Relaxed surfaces of HgCd2S3 (Cc)

Miller indices refer to the conventional cell with roughly a = 7.3 Å, b = 12.6 Å, c = 7.3 Å, beta = 109.5°. A slab's termination, or an adsorbate's site, needn't be the most stable one. Unless it was free, the lattice is the bulk crystal's, which may come from another functional.

A (101) slab (20 Cd, 10 Hg and 30 S atoms), relaxed in r2SCAN+rVV10 with the first 12 atoms held:
60
Lattice="11.6446 0 0 0 12.342 0 0 0 22.631" pbc="T T F"
Cd 2.921 1.023 11.31
Hg 8.739 1.037 11.316
S 4.382 3.069 11.317
S 10.204 3.102 11.317
Hg 2.917 5.134 11.316
Cd 8.743 5.148 11.31
S 4.371 7.207 11.304
S 10.189 7.203 11.327
Cd 2.914 9.256 11.316
Cd 8.736 9.257 11.316
S 4.366 11.31 11.327
S 10.193 11.307 11.304
S 10.243 7.206 6.912
S 4.421 11.307 6.912
S 10.297 3.037 6.986
S 4.475 3.134 6.986
S 4.463 7.206 6.996
S 10.285 11.307 6.996
Cd 9.069 1.003 7.625
Hg 3.307 1.068 7.601
Hg 9.129 5.103 7.601
Cd 3.246 5.168 7.625
Cd 3.244 9.247 7.593
Cd 9.066 9.266 7.593
Cd 5.773 7.2 9.143
Hg 11.498 7.219 9.087
Hg 5.676 11.294 9.087
Cd 11.596 11.313 9.143
Cd 5.769 3.099 9.151
Cd 11.592 3.072 9.151
S 1.43 1.023 9.263
S 7.21 1.021 9.254
S 7.253 5.148 9.263
S 1.387 5.15 9.254
S 1.423 9.258 9.266
S 7.245 9.256 9.266
S 1.428 1.013 13.362
S 7.222 1.031 13.384
S 1.4 5.14 13.384
S 7.251 5.158 13.362
S 7.244 9.244 13.365
S 1.422 9.269 13.365
Cd 5.774 3.11 13.481
Cd 11.596 3.061 13.481
Cd 11.594 7.215 13.473
Cd 5.771 11.298 13.473
Hg 5.683 7.19 13.56
Hg 11.505 11.324 13.56
Hg 3.331 1.031 14.995
Cd 9.064 1.028 15.033
Cd 3.241 5.143 15.033
Hg 9.153 5.14 14.995
Cd 9.065 9.243 15.035
Cd 3.242 9.27 15.035
S 4.477 3.112 15.643
S 10.299 3.059 15.643
S 10.309 7.218 15.645
S 4.486 11.295 15.645
S 4.407 7.205 15.716
S 10.23 11.308 15.716

A (101) slab (32 Cd, 16 Hg and 48 S atoms), relaxed in r2SCAN+rVV10 with the first 48 atoms held:
96
Lattice="11.6446 0 0 0 12.342 0 0 0 28.802" pbc="T T F"
Cd 2.921 1.023 11.31
Hg 8.739 1.037 11.316
S 4.382 3.069 11.317
S 10.204 3.102 11.317
Hg 2.917 5.134 11.316
Cd 8.743 5.148 11.31
S 4.371 7.207 11.304
S 10.189 7.203 11.327
Cd 2.914 9.256 11.316
Cd 8.736 9.257 11.316
S 4.366 11.31 11.327
S 10.193 11.307 11.304
S 1.462 1.036 13.361
S 7.279 1.032 13.384
Cd 0.005 3.085 13.373
Cd 5.827 3.086 13.373
S 1.457 5.139 13.384
S 7.284 5.135 13.361
Cd 0.011 7.194 13.367
Hg 5.83 7.209 13.373
S 1.472 9.24 13.374
S 7.294 9.273 13.374
Hg 0.008 11.305 13.373
Cd 5.834 11.319 13.367
Hg 2.92 1.037 15.43
Cd 8.747 1.023 15.424
S 4.385 3.102 15.431
S 10.207 3.069 15.431
Cd 2.924 5.148 15.424
Hg 8.743 5.134 15.43
S 4.37 7.203 15.441
S 10.197 7.207 15.418
Cd 2.918 9.257 15.43
Cd 8.74 9.256 15.43
S 4.375 11.307 15.418
S 10.192 11.31 15.441
S 1.46 1.032 17.498
S 7.288 1.036 17.475
Cd 0.008 3.086 17.487
Cd 5.831 3.085 17.487
S 1.465 5.135 17.475
S 7.283 5.139 17.498
Hg 0.011 7.209 17.487
Cd 5.837 7.194 17.481
S 7.298 9.24 17.488
S 1.476 9.273 17.488
Cd 0.015 11.319 17.481
Hg 5.833 11.305 17.487
S 10.236 7.204 6.911
S 4.414 11.309 6.911
S 10.295 3.041 6.986
S 4.472 3.13 6.986
S 4.458 7.209 6.988
S 10.28 11.304 6.988
Cd 9.069 1.002 7.621
Hg 3.298 1.069 7.608
Hg 9.12 5.102 7.608
Cd 3.247 5.169 7.621
Cd 3.238 9.249 7.592
Cd 9.06 9.264 7.592
Cd 5.762 7.204 9.138
Hg 11.491 7.219 9.084
Hg 5.668 11.294 9.084
Cd 11.584 11.309 9.138
Cd 5.767 3.095 9.15
Cd 11.589 3.076 9.15
S 1.423 1.02 9.269
S 7.212 1.018 9.253
S 1.39 5.153 9.253
S 7.245 5.151 9.269
S 1.42 9.258 9.269
S 7.243 9.255 9.269
S 4.336 3.093 19.533
S 10.158 3.078 19.533
S 4.337 7.181 19.527
S 10.159 11.332 19.527
S 10.141 7.2 19.556
S 4.319 11.313 19.556
Cd 2.856 1.042 19.65
Hg 8.589 1.026 19.731
Hg 2.767 5.145 19.731
Cd 8.678 5.129 19.65
Cd 2.865 9.234 19.653
Cd 8.687 9.279 19.653
Cd 0.331 3.072 21.209
Cd 6.154 3.099 21.209
Cd 0.339 7.198 21.205
Hg 6.236 7.204 21.159
Hg 0.414 11.309 21.159
Cd 6.161 11.315 21.205
S 1.571 1.043 21.82
S 7.393 5.128 21.82
S 1.568 9.233 21.814
S 7.391 9.28 21.814
S 7.323 1.036 21.891
S 1.501 5.135 21.891
